Relaxed structures: P-421m BaS3(100) on F-43m GaAs(111)B

2 cells of BaS3(100) on 4 of GaAs(111)B, with [01-1] along [10-1]; the film is strained by +0.7% and −4.1% in the plane and +0.9% along its normal. The learned potential PET-MAD placed the film on the substrate, for up to three pairs of terminations. DFT then relaxed up to 6 Å on each side of the interface, with the rest of the substrate held and the rest of the film rigid, and the same atoms of each slab alone.

The interface (28 As, 12 Ba, 28 Ga and 36 S atoms), relaxed in r2SCAN+rVV10:
104
Lattice="7.9899 0 0 -3.9949 6.9194 0 0 0 56" pbc="T T F"
Ga 3.992 2.481 6.799
Ga -2.154 5.673 6.799
Ga 2.153 5.671 6.795
As -0.003 0.291 6.882
As -1.746 3.308 6.881
As 1.741 3.31 6.88
As 0 6.915 6.942
Ga 0.002 0.004 9.364
Ga -1.991 3.454 9.364
Ga 1.993 3.455 9.361
Ga 0.003 6.918 9.438
As 1.993 1.155 10.228
As 6.001 1.155 10.229
As 0.002 4.604 10.228
As 3.996 4.611 10.218
Ga 1.998 1.153 12.665
Ga 5.992 1.153 12.665
Ga 0 4.613 12.665
Ga 3.995 4.613 12.665
As 0 2.307 13.48
As 3.995 2.307 13.48
As -1.998 5.766 13.48
As 1.998 5.766 13.48
Ga 0 2.307 15.927
Ga 3.995 2.307 15.927
Ga -1.998 5.766 15.927
Ga 1.998 5.766 15.927
As 0 0 16.742
As 3.995 0 16.742
As -1.997 3.46 16.742
As 1.997 3.46 16.742
Ga 0 0 19.189
Ga 3.995 0 19.189
Ga -1.997 3.46 19.189
Ga 1.997 3.46 19.189
As 1.998 1.153 20.004
As 5.992 1.153 20.004
As 0 4.613 20.004
As 3.995 4.613 20.004
Ga 1.998 1.153 22.45
Ga 5.992 1.153 22.45
Ga 0 4.613 22.45
Ga 3.995 4.613 22.45
As -1.994 5.773 23.248
As 1.982 5.768 23.236
As 0.019 2.295 23.313
As 3.985 2.309 23.293
Ga 1.762 5.83 25.659
Ga -1.833 5.861 25.688
Ga 3.922 2.195 25.764
Ga 0.021 2.32 25.803
As 5.961 3.492 26.333
As 3.955 6.815 26.326
As 2.002 3.554 26.61
As 3.966 0.033 26.883
S -1.867 3.491 28.523
S 3.689 6.382 28.531
Ga 2.501 4.316 28.908
S 3.636 2.666 30.153
S 1.173 5.679 30.267
Ba -0.697 1.761 30.656
Ba -2.153 5.539 30.682
S 2.366 1.593 31.505
S 0.419 4.606 31.893
S 3.468 6.276 32.719
S 5.415 2.904 32.798
Ba 4.432 0.088 34.009
Ba 2.464 3.533 34.024
S -2.917 5.959 34.018
S -0.973 2.482 34.068
S 1.57 0.643 35.243
S -0.427 4.103 35.243
S 4.484 2.477 36.26
S 2.486 5.936 36.26
Ba -0.563 1.826 37.481
S 2.853 2.865 37.49
Ba -2.56 5.286 37.481
S 0.856 6.325 37.49
S 2.3 1.264 38.707
S 0.303 4.724 38.707
S 5.378 2.89 39.724
S 3.381 6.35 39.724
Ba 4.434 0.084 40.947
Ba 2.437 3.544 40.947
S -0.98 2.503 40.953
S -2.977 5.962 40.953
S 1.57 0.643 42.172
S -0.427 4.103 42.172
S 4.484 2.477 43.19
S 2.486 5.936 43.19
Ba -0.579 1.803 44.436
S 2.839 2.84 44.394
Ba -2.577 5.263 44.436
S 0.841 6.299 44.394
S 2.324 1.236 45.619
S 0.327 4.696 45.619
S 5.485 2.932 46.779
S 3.487 6.391 46.779
Ba 4.395 0.067 47.719
Ba 2.398 3.526 47.719
S -0.834 2.606 48.04
S -2.831 6.066 48.04
S 1.709 0.757 49.197
S -0.288 4.216 49.197

The strained slab of P-421m BaS3(100) alone (12 Ba and 36 S atoms), relaxed in r2SCAN+rVV10:
48
Lattice="7.9899 0 0 -3.9949 6.9194 0 0 0 33.6" pbc="T T F"
S 4.656 2.548 6.827
S 2.659 6.008 6.827
S 2.998 2.908 7.996
S 1.001 6.367 7.996
Ba -0.588 1.759 8.293
Ba -2.586 5.218 8.293
S 2.441 1.277 9.24
S 0.444 4.737 9.239
S 5.396 2.849 10.398
S 3.399 6.309 10.399
Ba 4.419 0.041 11.55
S -0.956 2.483 11.629
Ba 2.422 3.501 11.551
S -2.953 5.942 11.63
S 1.555 0.632 12.826
S -0.443 4.091 12.826
S 4.468 2.465 13.844
S 2.471 5.925 13.844
Ba -0.578 1.815 15.064
S 2.838 2.854 15.074
Ba -2.576 5.274 15.064
S 0.84 6.314 15.074
S 2.285 1.253 16.291
S 0.287 4.712 16.291
S 5.363 2.879 17.308
S 3.365 6.338 17.308
Ba 4.419 0.072 18.531
S -0.995 2.491 18.537
Ba 2.421 3.532 18.531
S -2.993 5.951 18.537
S 1.555 0.632 19.756
S -0.443 4.091 19.756
S 4.468 2.465 20.773
S 2.471 5.925 20.773
Ba -0.595 1.791 22.02
S 2.823 2.828 21.977
Ba -2.592 5.251 22.02
S 0.826 6.288 21.977
S 2.308 1.225 23.202
S 0.311 4.684 23.202
S 5.469 2.92 24.362
S 3.471 6.38 24.362
Ba 4.379 0.055 25.302
Ba 2.382 3.515 25.302
S -0.849 2.594 25.623
S -2.847 6.054 25.623
S 1.694 0.745 26.78
S -0.304 4.205 26.78

The interface (28 As, 12 Ba, 28 Ga and 36 S atoms), relaxed in r2SCAN+rVV10:
104
Lattice="7.9899 0 0 -3.9949 6.9194 0 0 0 57.6" pbc="T T F"
As -2.003 5.761 6.851
Ga -2.003 3.704 8.41
Ga -3.782 6.794 8.418
Ga -0.223 6.79 8.42
As 5.984 1.148 8.938
Ga 1.994 3.463 9.293
As 1.994 1.129 9.558
As -0.03 4.619 9.558
As 4.017 4.624 9.561
Ga 5.992 1.155 11.655
Ga 1.997 1.166 11.979
Ga 0.011 4.606 11.979
Ga 3.985 4.607 11.983
As 0 2.307 12.714
As 3.995 2.307 12.714
As -1.998 5.766 12.714
As 1.998 5.766 12.714
Ga 0 2.307 15.16
Ga 3.995 2.307 15.16
Ga -1.998 5.766 15.16
Ga 1.998 5.766 15.16
As 0 0 15.976
As 3.995 0 15.976
As -1.997 3.46 15.976
As 1.997 3.46 15.976
Ga 0 0 18.422
Ga 3.995 0 18.422
Ga -1.997 3.46 18.422
Ga 1.997 3.46 18.422
As 1.998 1.153 19.237
As 5.992 1.153 19.237
As 0 4.613 19.237
As 3.995 4.613 19.237
Ga 1.998 1.153 21.684
Ga 5.992 1.153 21.684
Ga 0 4.613 21.684
Ga 3.995 4.613 21.684
As 0 2.307 22.499
As 3.995 2.307 22.499
As -1.998 5.766 22.499
As 1.998 5.766 22.499
Ga -2.018 5.744 24.94
Ga 1.997 5.787 24.943
Ga 0 2.324 24.952
Ga 3.999 2.314 24.953
As 0.004 0.017 25.746
As 2.006 3.485 25.731
As -0.03 6.913 25.732
As 5.996 3.451 25.84
Ga 0.138 0.008 28.186
Ga 3.857 0.02 28.17
Ga 2.101 3.506 28.156
Ga -2.008 3.628 28.335
As 5.983 1.133 28.828
S 0.078 4.661 28.927
As 1.995 1.262 29.2
As 3.995 4.734 29.247
S 5.903 0.468 31.012
Ba 2.253 4.246 32.118
S 5.279 2.13 32.212
S -0.919 5.072 32.232
Ba 0.887 0.428 32.257
S 3.573 1.633 33.256
S -2.564 4.708 33.45
S 0.397 2.929 34.263
S 2.447 6.484 34.298
S 0.935 1.366 35.549
Ba -0.492 5.888 35.454
Ba 5.529 2.416 35.615
S 2.907 4.879 35.561
S 2.555 1.747 36.786
S 4.553 5.207 36.786
S 5.599 0.141 37.803
S -0.393 3.6 37.803
Ba 0.515 0.726 39.023
S 5.121 1.747 39.033
Ba 2.513 4.186 39.023
S -0.872 5.207 39.033
S 3.458 1.425 40.25
S -2.535 4.885 40.25
S 0.412 3.032 41.267
S 2.41 6.492 41.267
S 0.893 1.425 42.496
Ba 5.5 2.447 42.49
S 2.89 4.885 42.496
Ba -0.493 5.907 42.49
S 2.555 1.747 43.715
S 4.553 5.207 43.715
S 5.599 0.141 44.733
S -0.393 3.6 44.733
S 5.091 1.747 45.936
S -0.901 5.207 45.936
Ba 0.487 0.728 45.979
Ba 2.485 4.188 45.979
S 3.445 1.391 47.162
S -2.547 4.85 47.162
S 0.501 2.961 48.322
S 2.499 6.421 48.322
Ba 5.466 2.472 49.262
Ba -0.527 5.932 49.262
S 1.055 1.351 49.583
S 3.053 4.81 49.583
S 2.723 1.684 50.74
S 4.72 5.143 50.74
